Relaxed structures: P-6m2 InSe(0001) on F-43m BN(110)

5 cells of InSe(0001) on 8 of BN(110), with [10-10] along [001]; the film is strained by +3.6% and +1.5% in the plane and −1.6% along its normal. The learned potential PET-MAD placed the film on the substrate, for up to three pairs of terminations. DFT then relaxed up to 6 Å on each side of the interface, with the rest of the substrate held and the rest of the film rigid, and the same atoms of each slab alone.

The interface (88 B, 40 In, 88 N and 40 Se atoms), relaxed in r2SCAN+rVV10:
256
Lattice="0 7.2211 0 -10.2122 -3.6106 0 0 0 60.48" pbc="T T F"
N -8.936 -0.846 7.394
N -6.383 -0.846 7.394
N -3.83 -0.846 7.394
N -8.936 2.765 7.394
N -6.383 2.765 7.394
N -3.83 2.765 7.394
N -1.277 2.765 7.394
N -1.277 6.375 7.394
B -7.66 -0.19 7.613
B -5.107 -0.19 7.613
B -2.554 -0.19 7.613
B -7.66 3.421 7.613
B -5.107 3.421 7.613
B -2.554 3.421 7.613
B -0.001 3.421 7.613
B -0.001 7.031 7.613
N -7.66 -2.687 8.634
B -8.936 -1.809 8.616
B -6.383 -1.809 8.616
N -7.66 0.923 8.634
N -5.106 0.923 8.634
N -2.553 0.923 8.634
N 0 0.923 8.634
B -8.936 1.801 8.616
B -6.383 1.801 8.616
B -3.83 1.801 8.616
B -1.277 1.801 8.616
N -5.106 4.534 8.634
N -2.553 4.534 8.634
N 0 4.534 8.634
B -3.83 5.412 8.616
B -1.277 5.412 8.616
N -8.936 -0.904 9.941
N -6.383 -0.904 9.941
N -3.83 -0.904 9.941
N -8.936 2.706 9.941
N -6.383 2.706 9.941
N -3.83 2.706 9.941
N -1.277 2.706 9.941
N -1.277 6.317 9.941
B -7.659 -0.004 9.957
B -5.106 -0.004 9.957
B -2.553 -0.004 9.957
B -7.659 3.607 9.957
B -5.106 3.607 9.957
B -2.553 3.607 9.957
B 0 3.607 9.957
B 0 7.217 9.957
N -7.659 -2.708 11.21
B -8.936 -1.805 11.21
B -6.383 -1.805 11.21
N -7.659 0.903 11.21
N -5.106 0.903 11.21
N -2.553 0.903 11.21
N 0 0.903 11.21
B -8.936 1.805 11.21
B -6.383 1.805 11.21
B -3.83 1.805 11.21
B -1.276 1.805 11.21
N -5.106 4.513 11.21
N -2.553 4.513 11.21
N 0 4.513 11.21
B -3.83 5.416 11.21
B -1.276 5.416 11.21
N -8.936 -0.903 12.486
N -6.383 -0.903 12.486
N -3.83 -0.903 12.486
B -7.659 0 12.486
B -5.106 0 12.486
B -2.553 0 12.486
B 0 0 12.486
N -8.936 2.708 12.486
N -6.383 2.708 12.486
N -3.83 2.708 12.486
N -1.276 2.708 12.486
B -7.659 3.611 12.486
B -5.106 3.611 12.486
B -2.553 3.611 12.486
B 0 3.611 12.486
N -1.276 6.319 12.486
N -7.659 -2.708 13.763
B -8.936 -1.805 13.763
B -6.383 -1.805 13.763
N -7.659 0.903 13.763
N -5.106 0.903 13.763
N -2.553 0.903 13.763
N 0 0.903 13.763
B -8.936 1.805 13.763
B -6.383 1.805 13.763
B -3.83 1.805 13.763
B -1.276 1.805 13.763
N -5.106 4.513 13.763
N -2.553 4.513 13.763
N 0 4.513 13.763
B -3.83 5.416 13.763
B -1.276 5.416 13.763
N -8.936 -0.903 15.039
N -6.383 -0.903 15.039
N -3.83 -0.903 15.039
B -7.659 0 15.039
B -5.106 0 15.039
B -2.553 0 15.039
B 0 0 15.039
N -8.936 2.708 15.039
N -6.383 2.708 15.039
N -3.83 2.708 15.039
N -1.276 2.708 15.039
B -7.659 3.611 15.039
B -5.106 3.611 15.039
B -2.553 3.611 15.039
B 0 3.611 15.039
N -1.276 6.319 15.039
N -7.659 -2.708 16.316
B -8.936 -1.805 16.316
B -6.383 -1.805 16.316
N -7.659 0.903 16.316
N -5.106 0.903 16.316
N -2.553 0.903 16.316
N 0 0.903 16.316
B -8.936 1.805 16.316
B -6.383 1.805 16.316
B -3.83 1.805 16.316
B -1.276 1.805 16.316
N -5.106 4.513 16.316
N -2.553 4.513 16.316
N 0 4.513 16.316
B -3.83 5.416 16.316
B -1.276 5.416 16.316
N -8.936 -0.907 17.587
N -6.382 -0.911 17.587
N -3.833 -0.911 17.588
B -7.657 -0.009 17.577
B -5.107 -0.01 17.572
B -2.557 -0.009 17.575
N -8.934 2.704 17.587
N -6.383 2.7 17.59
N -3.829 2.702 17.59
N -1.274 2.7 17.587
B -10.211 3.602 17.575
B -7.657 3.605 17.576
B -5.107 3.602 17.577
B -2.551 3.601 17.575
B 0 3.603 17.575
N -1.276 6.316 17.589
N -10.211 -2.693 18.895
N -7.66 -2.69 18.903
B -8.937 -1.814 18.919
B -6.381 -1.817 18.918
N -7.659 0.918 18.896
N -5.106 0.915 18.896
N -2.556 0.917 18.899
B -8.936 1.794 18.918
B -6.382 1.792 18.922
B -3.832 1.794 18.922
B -1.277 1.791 18.918
N -5.105 4.527 18.899
N -2.549 4.53 18.897
N -0.001 4.529 18.897
B -3.828 5.402 18.92
B -1.275 5.409 18.921
B -7.659 -0.172 19.944
B -5.108 -0.19 19.924
B -2.559 -0.178 19.941
B -7.658 3.423 19.929
B -5.102 3.436 19.947
B -2.548 3.428 19.929
B 0 3.425 19.927
B -0.001 7.042 19.934
N -6.385 -0.852 20.133
N -3.833 -0.857 20.134
N -8.935 -0.846 20.136
N -8.936 2.759 20.129
N -6.38 2.763 20.134
N -3.824 2.765 20.138
N -1.275 2.751 20.131
N -1.28 6.381 20.138
Se -7.417 0.837 22.942
Se -5.351 4.449 22.941
Se -9.47 -2.76 22.969
Se -3.296 0.845 22.967
Se -1.28 4.461 22.98
In -5.361 -0.382 24.14
In -7.407 3.228 24.14
In -9.449 -0.38 24.168
In -1.276 -0.385 24.186
In -3.32 3.227 24.168
In -5.362 -0.383 26.943
In -7.405 3.228 26.943
In -9.446 -0.383 26.955
In -1.277 -0.383 26.964
In -3.321 3.227 26.955
Se -9.447 -2.773 28.154
Se -7.405 0.837 28.154
Se -3.32 0.837 28.154
Se -5.362 4.448 28.154
Se -1.277 4.448 28.154
Se -9.446 -0.376 31.247
Se -5.361 -0.376 31.247
Se -1.276 -0.376 31.247
Se -7.403 3.235 31.247
Se -3.318 3.235 31.247
In -7.403 -1.595 32.461
In -9.446 2.016 32.461
In -5.361 2.016 32.461
In -1.276 2.016 32.461
In -3.318 5.626 32.461
In -7.404 -1.595 35.255
In -9.446 2.016 35.255
In -5.361 2.016 35.255
In -1.276 2.016 35.255
In -3.319 5.627 35.255
Se -9.447 -0.376 36.468
Se -5.362 -0.376 36.468
Se -1.277 -0.376 36.468
Se -7.404 3.234 36.468
Se -3.319 3.234 36.468
Se -9.446 -2.773 39.56
Se -7.403 0.837 39.56
Se -3.318 0.837 39.56
Se -5.361 4.448 39.56
Se -1.276 4.448 39.56
In -9.446 -0.383 40.772
In -5.361 -0.383 40.772
In -1.276 -0.383 40.772
In -7.403 3.228 40.772
In -3.318 3.228 40.772
In -9.447 -0.382 43.566
In -5.362 -0.382 43.566
In -1.277 -0.382 43.566
In -7.404 3.228 43.566
In -3.319 3.228 43.566
Se -9.447 -2.773 44.779
Se -7.405 0.837 44.779
Se -3.32 0.837 44.779
Se -5.362 4.448 44.779
Se -1.277 4.448 44.779
Se -9.446 -0.376 47.872
Se -5.361 -0.376 47.872
Se -1.276 -0.376 47.872
Se -7.403 3.235 47.872
Se -3.318 3.235 47.872
In -7.403 -1.595 49.086
In -9.446 2.016 49.086
In -5.361 2.016 49.086
In -1.276 2.016 49.086
In -3.318 5.626 49.086
In -7.403 -1.6 51.876
In -9.445 2.011 51.876
In -5.36 2.011 51.876
In -1.276 2.011 51.876
In -3.318 5.621 51.876
Se -9.445 -0.378 53.088
Se -5.36 -0.378 53.088
Se -1.276 -0.378 53.088
Se -7.403 3.233 53.088
Se -3.318 3.233 53.088

The strained slab of P-6m2 InSe(0001) alone (40 In and 40 Se atoms), relaxed in r2SCAN+rVV10:
80
Lattice="0 7.2211 0 -10.2122 -3.6106 0 0 0 43.2" pbc="T T F"
Se -9.444 -2.78 6.521
Se -7.401 0.832 6.522
Se -3.317 0.832 6.521
Se -5.36 4.443 6.522
Se -1.275 4.443 6.521
In -9.445 -0.387 7.735
In -5.359 -0.387 7.736
In -1.274 -0.387 7.734
In -7.402 3.223 7.735
In -3.318 3.224 7.735
In -9.449 -0.398 10.535
In -5.363 -0.398 10.536
In -1.28 -0.399 10.535
In -7.407 3.212 10.535
In -3.322 3.212 10.535
Se -9.45 -2.788 11.745
Se -7.408 0.823 11.745
Se -3.323 0.823 11.745
Se -5.365 4.433 11.745
Se -1.28 4.433 11.745
Se -9.449 -0.391 14.838
Se -5.364 -0.391 14.838
Se -1.279 -0.391 14.838
Se -7.406 3.22 14.838
Se -3.321 3.22 14.838
In -7.406 -1.609 16.052
In -9.449 2.001 16.052
In -5.364 2.001 16.052
In -1.279 2.001 16.052
In -3.321 5.612 16.052
In -7.407 -1.609 18.846
In -9.45 2.001 18.846
In -5.365 2.001 18.846
In -1.28 2.001 18.846
In -3.322 5.612 18.846
Se -9.45 -0.391 20.06
Se -5.365 -0.391 20.06
Se -1.28 -0.391 20.06
Se -7.407 3.22 20.06
Se -3.322 3.22 20.06
Se -9.449 -2.788 23.151
Se -7.406 0.823 23.151
Se -3.321 0.823 23.151
Se -5.364 4.433 23.151
Se -1.279 4.433 23.151
In -9.449 -0.397 24.364
In -5.364 -0.397 24.364
In -1.279 -0.397 24.364
In -7.406 3.213 24.364
In -3.321 3.213 24.364
In -9.45 -0.397 27.157
In -5.365 -0.397 27.157
In -1.28 -0.397 27.157
In -7.407 3.214 27.157
In -3.323 3.214 27.157
Se -9.45 -2.788 28.371
Se -7.408 0.823 28.371
Se -3.323 0.823 28.371
Se -5.365 4.433 28.371
Se -1.28 4.433 28.371
Se -9.449 -0.391 31.464
Se -5.364 -0.391 31.464
Se -1.279 -0.391 31.464
Se -7.406 3.22 31.464
Se -3.321 3.22 31.464
In -7.406 -1.609 32.677
In -9.449 2.001 32.677
In -5.364 2.001 32.677
In -1.279 2.001 32.677
In -3.321 5.612 32.677
In -7.406 -1.614 35.468
In -9.448 1.996 35.468
In -5.364 1.996 35.468
In -1.279 1.996 35.468
In -3.321 5.607 35.468
Se -9.448 -0.392 36.679
Se -5.364 -0.392 36.679
Se -1.279 -0.392 36.679
Se -7.406 3.218 36.679
Se -3.321 3.218 36.679
